Relaxed structures from a DFT study of interstitial O at the Σ5 (310)[001] symmetric tilt grain boundary in CsCl-type IrAl

They can include metastable forms and reference structures, such as a clean host or a free molecule. Learned potentials proposed many of the starting structures, and made any amorphous part.

A slab (Al78Ir78O), relaxed in r2SCAN with the first 24 atoms held:
157
Lattice="8.9808 0 0 0 9.4666 0 0 0 38.58" pbc="T T F"
Al 1.499 7.913 16.852
Al 4.492 7.913 16.852
Al 7.486 7.913 16.852
Al 1.499 1.309 17.515
Al 4.492 1.309 17.515
Al 7.486 1.309 17.515
Ir 0.002 5.98 17.542
Ir 2.995 5.98 17.542
Ir 5.989 5.98 17.542
Al 1.499 4.112 18.808
Al 4.492 4.112 18.808
Al 7.486 4.112 18.808
Ir 0.002 9.014 18.815
Ir 2.995 9.014 18.815
Ir 5.989 9.014 18.815
Al 1.499 1.297 20.113
Al 4.492 1.297 20.113
Al 7.486 1.297 20.113
Ir 0.002 5.979 20.097
Ir 2.995 5.979 20.097
Ir 5.989 5.979 20.097
Al 1.499 7.908 20.777
Al 4.492 7.908 20.777
Al 7.486 7.908 20.777
Al 1.501 5.065 6.49
Al 4.495 5.065 6.49
Al 7.488 5.065 6.49
Ir 0.005 3.241 7.345
Ir 2.999 3.241 7.345
Ir 5.993 3.241 7.345
Al 1.501 1.297 8.037
Al 4.494 1.297 8.037
Al 7.488 1.297 8.037
Ir 0.004 6.147 8.191
Ir 2.997 6.147 8.191
Ir 5.991 6.147 8.191
Al 1.5 4.261 9.109
Al 4.494 4.261 9.109
Al 7.488 4.261 9.109
Ir 0.002 8.995 9.115
Ir 2.995 8.995 9.114
Ir 5.989 8.995 9.115
Al 1.5 7.113 9.977
Al 4.493 7.113 9.977
Al 7.487 7.113 9.977
Ir 0.004 2.336 10.098
Ir 2.997 2.336 10.098
Ir 5.991 2.336 10.098
Al 1.5 0.414 10.931
Al 4.493 0.414 10.931
Al 7.487 0.414 10.931
Ir 0.003 5.187 11.027
Ir 2.997 5.187 11.027
Ir 5.99 5.187 11.027
Al 1.5 3.264 11.929
Al 4.493 3.264 11.929
Al 7.487 3.264 11.929
Ir 0.003 7.99 11.965
Ir 2.996 7.99 11.964
Ir 5.99 7.99 11.964
Ir 0.002 1.346 12.908
Ir 2.996 1.347 12.907
Ir 5.99 1.347 12.907
Al 1.5 6.108 12.904
Al 4.493 6.108 12.904
Al 7.487 6.108 12.904
Ir 0.003 4.191 13.834
Ir 2.996 4.191 13.833
Ir 5.99 4.191 13.833
Al 1.499 8.906 13.83
Al 4.493 8.906 13.83
Al 7.486 8.906 13.83
Al 1.499 2.299 14.801
Al 4.493 2.299 14.8
Al 7.486 2.299 14.801
Ir 0.002 7.036 14.795
Ir 2.996 7.036 14.795
Ir 5.989 7.036 14.795
Ir 0.002 0.338 15.744
Ir 2.996 0.339 15.743
Ir 5.989 0.339 15.743
Al 1.499 5.124 15.733
Al 4.493 5.124 15.733
Al 7.486 5.124 15.734
Ir 0.003 3.208 16.716
Ir 2.996 3.208 16.715
Ir 5.989 3.208 16.715
Ir 0.002 3.204 20.905
Ir 2.994 3.203 20.903
Ir 5.99 3.203 20.903
Ir 0.002 0.332 21.89
Ir 2.995 0.331 21.889
Ir 5.989 0.331 21.89
Al 1.499 5.122 21.896
Al 4.492 5.122 21.895
Al 7.485 5.122 21.896
Al 1.499 2.296 22.81
Al 4.493 2.296 22.81
Al 7.486 2.296 22.81
Ir 0.002 7.031 22.857
Ir 2.995 7.031 22.853
Ir 5.99 7.031 22.853
Ir 0.002 4.184 23.788
Ir 2.997 4.184 23.788
Ir 5.989 4.184 23.789
Al 1.498 8.891 23.809
Al 4.493 8.892 23.807
Al 7.487 8.891 23.809
Ir 0.002 1.346 24.705
Ir 2.996 1.346 24.707
Ir 5.989 1.347 24.708
Al 1.5 6.099 24.737
Al 4.493 6.101 24.73
Al 7.485 6.099 24.737
Al 1.502 3.262 25.681
Al 4.493 3.262 25.683
Al 7.484 3.262 25.681
Ir 0.002 7.984 25.711
Ir 2.997 7.983 25.703
Ir 5.988 7.983 25.704
Ir 0.003 5.151 26.604
Ir 3.003 5.154 26.605
Ir 5.982 5.154 26.606
Al 1.499 0.421 26.653
Al 4.493 0.423 26.65
Al 7.487 0.421 26.653
Ir 0.003 2.331 27.516
Ir 3.001 2.341 27.538
Ir 5.986 2.341 27.539
Al 1.502 7.042 27.664
Al 4.493 7.044 27.662
Al 7.483 7.042 27.665
Ir 0.003 8.964 28.502
Ir 3.001 8.973 28.498
Ir 5.986 8.973 28.498
Al 1.53 4.296 28.563
Al 4.493 4.268 28.634
Al 7.457 4.296 28.563
Al 1.507 1.431 29.472
Al 4.494 1.441 29.489
Al 7.48 1.43 29.472
Ir 0.002 6.148 29.471
Ir 3.006 6.168 29.48
Ir 5.979 6.167 29.481
Ir 0.003 3.333 30.277
Ir 2.958 3.31 30.407
Ir 6.03 3.31 30.407
Al 1.513 7.907 30.545
Al 7.475 7.906 30.546
Al 4.494 7.955 30.561
Ir 0.005 0.351 31.176
Ir 2.975 0.438 31.247
Ir 6.015 0.438 31.247
Al 4.494 2.238 32.084
Al 1.436 2.262 32.166
Al 7.554 2.262 32.166
O 0.004 1.966 33.167

A slab (Al78Ir78O), relaxed in r2SCAN with the first 24 atoms held:
157
Lattice="8.9808 0 0 0 9.4666 0 0 0 38.58" pbc="T T F"
Al 1.499 7.913 16.852
Al 4.492 7.913 16.852
Al 7.486 7.913 16.852
Al 1.499 1.309 17.515
Al 4.492 1.309 17.515
Al 7.486 1.309 17.515
Ir 0.002 5.98 17.542
Ir 2.995 5.98 17.542
Ir 5.989 5.98 17.542
Al 1.499 4.112 18.808
Al 4.492 4.112 18.808
Al 7.486 4.112 18.808
Ir 0.002 9.014 18.815
Ir 2.995 9.014 18.815
Ir 5.989 9.014 18.815
Al 1.499 1.297 20.113
Al 4.492 1.297 20.113
Al 7.486 1.297 20.113
Ir 0.002 5.979 20.097
Ir 2.995 5.979 20.097
Ir 5.989 5.979 20.097
Al 1.499 7.908 20.777
Al 4.492 7.908 20.777
Al 7.486 7.908 20.777
Al 1.501 5.064 6.491
Al 4.495 5.065 6.491
Al 7.488 5.064 6.491
Ir 0.005 3.24 7.345
Ir 2.999 3.24 7.345
Ir 5.993 3.24 7.345
Al 1.501 1.296 8.037
Al 4.494 1.296 8.037
Al 7.488 1.296 8.037
Ir 0.004 6.146 8.191
Ir 2.997 6.146 8.191
Ir 5.991 6.146 8.191
Al 1.501 4.26 9.11
Al 4.494 4.26 9.11
Al 7.488 4.26 9.11
Ir 0.002 8.994 9.115
Ir 2.995 8.994 9.115
Ir 5.989 8.994 9.115
Al 1.5 7.112 9.977
Al 4.493 7.112 9.977
Al 7.487 7.112 9.977
Ir 0.004 2.336 10.099
Ir 2.997 2.336 10.098
Ir 5.991 2.335 10.098
Al 1.5 0.413 10.931
Al 4.493 0.413 10.931
Al 7.487 0.413 10.931
Ir 0.003 5.186 11.028
Ir 2.997 5.186 11.028
Ir 5.99 5.186 11.028
Al 1.5 3.263 11.93
Al 4.493 3.263 11.93
Al 7.487 3.263 11.93
Ir 0.003 7.989 11.965
Ir 2.996 7.989 11.965
Ir 5.99 7.989 11.965
Ir 0.003 1.346 12.908
Ir 2.996 1.346 12.908
Ir 5.99 1.346 12.908
Al 1.499 6.107 12.904
Al 4.493 6.107 12.904
Al 7.487 6.107 12.904
Ir 0.003 4.19 13.834
Ir 2.996 4.19 13.834
Ir 5.99 4.19 13.834
Al 1.499 8.906 13.83
Al 4.493 8.906 13.831
Al 7.486 8.906 13.831
Al 1.499 2.299 14.801
Al 4.493 2.299 14.801
Al 7.486 2.299 14.801
Ir 0.002 7.036 14.795
Ir 2.996 7.035 14.795
Ir 5.989 7.035 14.795
Ir 0.002 0.338 15.744
Ir 2.996 0.338 15.744
Ir 5.989 0.338 15.744
Al 1.499 5.124 15.733
Al 4.493 5.124 15.734
Al 7.486 5.124 15.734
Ir 0.003 3.208 16.716
Ir 2.996 3.208 16.715
Ir 5.99 3.208 16.716
Ir 0.002 3.204 20.909
Ir 2.997 3.203 20.904
Ir 5.988 3.203 20.904
Ir 0.002 0.33 21.889
Ir 2.995 0.331 21.89
Ir 5.989 0.331 21.889
Al 1.499 5.121 21.896
Al 4.492 5.122 21.895
Al 7.486 5.121 21.895
Al 1.499 2.296 22.812
Al 4.493 2.294 22.811
Al 7.486 2.296 22.812
Ir 0.002 7.031 22.853
Ir 2.995 7.031 22.853
Ir 5.989 7.031 22.853
Ir 0.002 4.185 23.792
Ir 2.996 4.184 23.787
Ir 5.989 4.184 23.787
Al 1.5 8.892 23.808
Al 4.492 8.893 23.808
Al 7.485 8.892 23.808
Ir 0.002 1.343 24.706
Ir 2.996 1.346 24.71
Ir 5.989 1.345 24.71
Al 1.5 6.1 24.734
Al 4.493 6.102 24.732
Al 7.485 6.101 24.734
Al 1.501 3.262 25.678
Al 4.493 3.263 25.678
Al 7.484 3.261 25.678
Ir 0.002 7.984 25.703
Ir 2.996 7.985 25.705
Ir 5.989 7.985 25.705
Ir 0.002 5.153 26.594
Ir 3 5.156 26.603
Ir 5.987 5.156 26.603
Al 1.497 0.419 26.66
Al 4.493 0.415 26.661
Al 7.489 0.419 26.66
Ir 0.003 2.337 27.522
Ir 3 2.342 27.532
Ir 5.986 2.342 27.531
Al 4.493 7.049 27.667
Al 1.505 7.057 27.656
Al 7.481 7.057 27.656
Ir 0.002 8.972 28.53
Ir 2.991 8.969 28.509
Ir 5.995 8.97 28.508
Al 1.519 4.26 28.574
Al 4.493 4.304 28.588
Al 7.468 4.259 28.574
Ir 0.003 6.082 29.39
Al 1.509 1.435 29.466
Al 4.493 1.422 29.464
Al 7.477 1.437 29.466
Ir 2.978 6.175 29.481
Ir 6.008 6.175 29.48
Ir 0.004 3.301 30.359
Ir 3.012 3.318 30.367
Ir 5.974 3.319 30.367
Al 4.494 7.927 30.56
Al 1.489 7.866 30.656
Al 7.497 7.868 30.654
Ir 2.991 0.418 31.234
Ir 5.996 0.419 31.233
Ir 0.002 0.533 31.267
O 0.002 7.896 31.717
Al 4.494 2.244 32.091
Al 1.521 2.301 32.08
Al 7.465 2.303 32.08

A slab (Al78Ir78O), relaxed in r2SCAN with the first 24 atoms held:
157
Lattice="8.9808 0 0 0 9.4666 0 0 0 38.58" pbc="T T F"
Al 1.499 7.913 16.852
Al 4.492 7.913 16.852
Al 7.486 7.913 16.852
Al 1.499 1.309 17.515
Al 4.492 1.309 17.515
Al 7.486 1.309 17.515
Ir 0.002 5.98 17.542
Ir 2.995 5.98 17.542
Ir 5.989 5.98 17.542
Al 1.499 4.112 18.808
Al 4.492 4.112 18.808
Al 7.486 4.112 18.808
Ir 0.002 9.014 18.815
Ir 2.995 9.014 18.815
Ir 5.989 9.014 18.815
Al 1.499 1.297 20.113
Al 4.492 1.297 20.113
Al 7.486 1.297 20.113
Ir 0.002 5.979 20.097
Ir 2.995 5.979 20.097
Ir 5.989 5.979 20.097
Al 1.499 7.908 20.777
Al 4.492 7.908 20.777
Al 7.486 7.908 20.777
Al 7.489 4.819 6.245
Al 1.526 5.032 6.514
Al 4.47 5.033 6.515
O 7.487 6.551 6.583
Ir 0.031 3.236 7.337
Ir 5.968 3.238 7.339
Ir 2.999 3.205 7.371
Al 1.506 1.261 8.028
Al 4.49 1.26 8.026
Al 7.488 1.296 8.034
Ir 2.996 6.14 8.175
Ir 6.084 6.152 8.22
Ir 8.891 6.152 8.22
Al 7.488 4.209 9.102
Al 1.502 4.261 9.117
Al 4.493 4.261 9.118
Ir 2.997 8.979 9.115
Ir 6 9.003 9.13
Ir 8.974 9.003 9.13
Al 1.482 7.11 9.953
Al 4.511 7.109 9.954
Ir 0.008 2.327 10.089
Ir 2.998 2.33 10.104
Ir 5.987 2.327 10.091
Al 7.487 7.136 10.054
Al 1.507 0.407 10.934
Al 4.486 0.406 10.934
Al 7.487 0.42 10.947
Ir 0.016 5.19 11.008
Ir 2.997 5.187 11.028
Ir 5.977 5.191 11.009
Al 1.5 3.26 11.926
Al 4.493 3.26 11.927
Al 7.487 3.264 11.919
Ir 0.009 7.993 11.977
Ir 2.996 7.982 11.965
Ir 5.983 7.993 11.976
Ir 0.005 1.348 12.906
Ir 2.996 1.347 12.91
Ir 5.987 1.348 12.907
Al 1.501 6.108 12.905
Al 4.492 6.108 12.905
Al 7.487 6.109 12.902
Ir 0.001 4.195 13.818
Ir 2.996 4.19 13.833
Ir 5.991 4.195 13.818
Al 1.506 8.908 13.835
Al 4.486 8.908 13.835
Al 7.486 8.909 13.836
Al 1.5 2.299 14.8
Al 4.492 2.299 14.8
Al 7.487 2.3 14.796
Ir 0.002 7.037 14.796
Ir 2.996 7.034 14.796
Ir 5.989 7.037 14.796
Ir 0.002 0.34 15.744
Ir 2.996 0.339 15.746
Ir 5.989 0.339 15.745
Al 1.499 5.125 15.733
Al 4.492 5.125 15.733
Al 7.486 5.127 15.73
Ir 0.001 3.21 16.706
Ir 2.996 3.208 16.717
Ir 5.991 3.21 16.706
Ir 0.002 3.203 20.902
Ir 2.995 3.203 20.904
Ir 5.989 3.203 20.902
Ir 0.002 0.331 21.889
Ir 2.995 0.331 21.89
Ir 5.989 0.331 21.889
Al 1.499 5.121 21.896
Al 4.492 5.121 21.896
Al 7.486 5.12 21.895
Al 1.499 2.296 22.81
Al 4.492 2.296 22.81
Al 7.486 2.296 22.809
Ir 0.002 7.03 22.852
Ir 2.996 7.03 22.853
Ir 5.989 7.03 22.852
Ir 0.002 4.183 23.788
Ir 2.996 4.183 23.789
Ir 5.989 4.183 23.788
Al 1.499 8.891 23.807
Al 4.492 8.89 23.807
Al 7.486 8.891 23.807
Ir 0.002 1.346 24.708
Ir 2.996 1.346 24.708
Ir 5.989 1.346 24.708
Al 1.499 6.098 24.734
Al 4.493 6.098 24.734
Al 7.486 6.098 24.733
Al 1.499 3.261 25.682
Al 4.493 3.261 25.682
Al 7.486 3.261 25.682
Ir 0.002 7.982 25.702
Ir 2.996 7.982 25.702
Ir 5.989 7.982 25.702
Al 1.499 0.422 26.65
Al 4.493 0.422 26.65
Al 7.487 0.422 26.65
Ir 0.002 5.151 26.604
Ir 2.996 5.151 26.605
Ir 5.99 5.151 26.604
Ir 0.003 2.34 27.536
Ir 2.996 2.34 27.536
Ir 5.99 2.34 27.536
Al 1.499 7.039 27.66
Al 4.493 7.039 27.66
Al 7.487 7.039 27.66
Ir 0.003 8.966 28.493
Ir 2.996 8.966 28.493
Ir 5.99 8.966 28.493
Al 1.499 4.286 28.591
Al 4.493 4.286 28.591
Al 7.486 4.286 28.591
Al 1.5 1.416 29.47
Al 4.493 1.416 29.47
Al 7.487 1.416 29.47
Ir 0.002 6.163 29.473
Ir 2.995 6.163 29.473
Ir 5.989 6.163 29.473
Ir 0.003 3.306 30.367
Ir 2.997 3.306 30.367
Ir 5.99 3.306 30.367
Al 1.5 7.923 30.558
Al 4.493 7.923 30.558
Al 7.487 7.923 30.558
Ir 0.004 0.408 31.242
Ir 2.997 0.408 31.242
Ir 5.991 0.408 31.242
Al 1.5 2.236 32.082
Al 4.494 2.236 32.082
Al 7.487 2.236 32.082

A slab (Al78Ir78O), relaxed in r2SCAN with the first 24 atoms held:
157
Lattice="8.9808 0 0 0 9.4666 0 0 0 38.58" pbc="T T F"
Al 1.499 7.913 16.852
Al 4.492 7.913 16.852
Al 7.486 7.913 16.852
Al 1.499 1.309 17.515
Al 4.492 1.309 17.515
Al 7.486 1.309 17.515
Ir 0.002 5.98 17.542
Ir 2.995 5.98 17.542
Ir 5.989 5.98 17.542
Al 1.499 4.112 18.808
Al 4.492 4.112 18.808
Al 7.486 4.112 18.808
Ir 0.002 9.014 18.815
Ir 2.995 9.014 18.815
Ir 5.989 9.014 18.815
Al 1.499 1.297 20.113
Al 4.492 1.297 20.113
Al 7.486 1.297 20.113
Ir 0.002 5.979 20.097
Ir 2.995 5.979 20.097
Ir 5.989 5.979 20.097
Al 1.499 7.908 20.777
Al 4.492 7.908 20.777
Al 7.486 7.908 20.777
Al 1.501 5.065 6.49
Al 4.495 5.065 6.49
Al 7.488 5.065 6.49
Ir 0.005 3.241 7.345
Ir 2.999 3.241 7.345
Ir 5.993 3.241 7.345
Al 1.501 1.297 8.037
Al 4.494 1.297 8.037
Al 7.488 1.297 8.037
Ir 0.003 6.147 8.191
Ir 2.997 6.147 8.191
Ir 5.991 6.147 8.191
Al 1.5 4.261 9.109
Al 4.494 4.261 9.109
Al 7.488 4.261 9.109
Ir 0.002 8.995 9.115
Ir 2.995 8.995 9.115
Ir 5.989 8.995 9.115
Al 1.5 7.113 9.977
Al 4.493 7.113 9.977
Al 7.487 7.113 9.977
Ir 0.004 2.336 10.098
Ir 2.997 2.336 10.098
Ir 5.991 2.336 10.098
Al 1.5 0.414 10.931
Al 4.493 0.414 10.931
Al 7.487 0.414 10.931
Ir 0.003 5.187 11.028
Ir 2.997 5.187 11.027
Ir 5.99 5.187 11.027
Al 1.5 3.264 11.929
Al 4.493 3.264 11.929
Al 7.487 3.264 11.929
Ir 0.003 7.99 11.965
Ir 2.996 7.99 11.965
Ir 5.99 7.99 11.965
Ir 0.002 1.347 12.907
Ir 2.996 1.347 12.908
Ir 5.99 1.347 12.908
Al 1.499 6.108 12.904
Al 4.493 6.108 12.904
Al 7.487 6.108 12.904
Ir 0.003 4.191 13.834
Ir 2.996 4.191 13.833
Ir 5.99 4.191 13.833
Al 1.499 8.907 13.83
Al 4.493 8.907 13.83
Al 7.486 8.907 13.83
Al 1.499 2.3 14.8
Al 4.493 2.3 14.801
Al 7.486 2.3 14.801
Ir 0.002 7.036 14.795
Ir 2.996 7.036 14.795
Ir 5.989 7.036 14.795
Ir 0.002 0.339 15.743
Ir 2.996 0.339 15.743
Ir 5.989 0.339 15.744
Al 1.499 5.124 15.733
Al 4.492 5.124 15.733
Al 7.486 5.124 15.733
Ir 0.002 3.208 16.715
Ir 2.996 3.208 16.715
Ir 5.99 3.208 16.715
Ir 0.003 3.202 20.902
Ir 2.996 3.202 20.903
Ir 5.989 3.201 20.902
Ir 0.002 0.329 21.889
Ir 2.996 0.33 21.89
Ir 5.989 0.329 21.889
Al 1.499 5.119 21.895
Al 4.492 5.119 21.895
Al 7.486 5.119 21.894
Al 1.5 2.294 22.811
Al 4.491 2.294 22.811
Al 7.486 2.294 22.809
Ir 0.002 7.029 22.854
Ir 2.996 7.03 22.855
Ir 5.989 7.029 22.854
Ir 0.003 4.181 23.785
Ir 2.996 4.184 23.79
Ir 5.989 4.181 23.784
Al 1.498 8.891 23.809
Al 4.493 8.891 23.809
Al 7.486 8.89 23.808
Ir 0.001 1.343 24.71
Ir 2.996 1.343 24.712
Ir 5.99 1.343 24.709
Al 1.497 6.099 24.733
Al 4.495 6.099 24.732
Al 7.486 6.095 24.732
Al 1.501 3.259 25.678
Al 4.491 3.259 25.678
Al 7.486 3.26 25.677
Ir 2.996 7.986 25.708
Ir 5.992 7.983 25.709
Ir 8.98 7.983 25.71
Ir 0.002 5.148 26.6
Ir 5.989 5.147 26.599
Ir 2.996 5.157 26.605
Al 1.488 0.418 26.662
Al 4.504 0.419 26.662
Al 7.487 0.421 26.66
Ir 0.003 2.34 27.53
Ir 2.996 2.335 27.535
Ir 5.99 2.34 27.529
Al 7.487 7.029 27.674
Al 1.497 7.051 27.653
Al 4.495 7.051 27.653
Ir 2.996 8.976 28.51
Ir 6.008 8.971 28.538
Ir 8.965 8.971 28.54
Al 1.521 4.28 28.566
Al 4.471 4.28 28.566
Al 7.487 4.293 28.59
Al 1.498 1.412 29.486
Al 4.494 1.413 29.485
Al 7.487 1.468 29.463
Ir 0.045 6.145 29.465
Ir 5.949 6.145 29.464
Ir 2.996 6.178 29.474
Ir 0.045 3.319 30.345
Ir 5.949 3.32 30.345
Ir 2.997 3.309 30.369
Al 1.483 7.978 30.52
Al 4.51 7.979 30.519
Al 7.486 7.7 30.572
Ir 2.996 0.422 31.267
Ir 6.08 0.542 31.327
Ir 8.891 0.543 31.329
Al 1.498 2.273 32.102
Al 4.495 2.273 32.103
Al 7.486 2.504 32.095
O 7.488 8.569 32.091
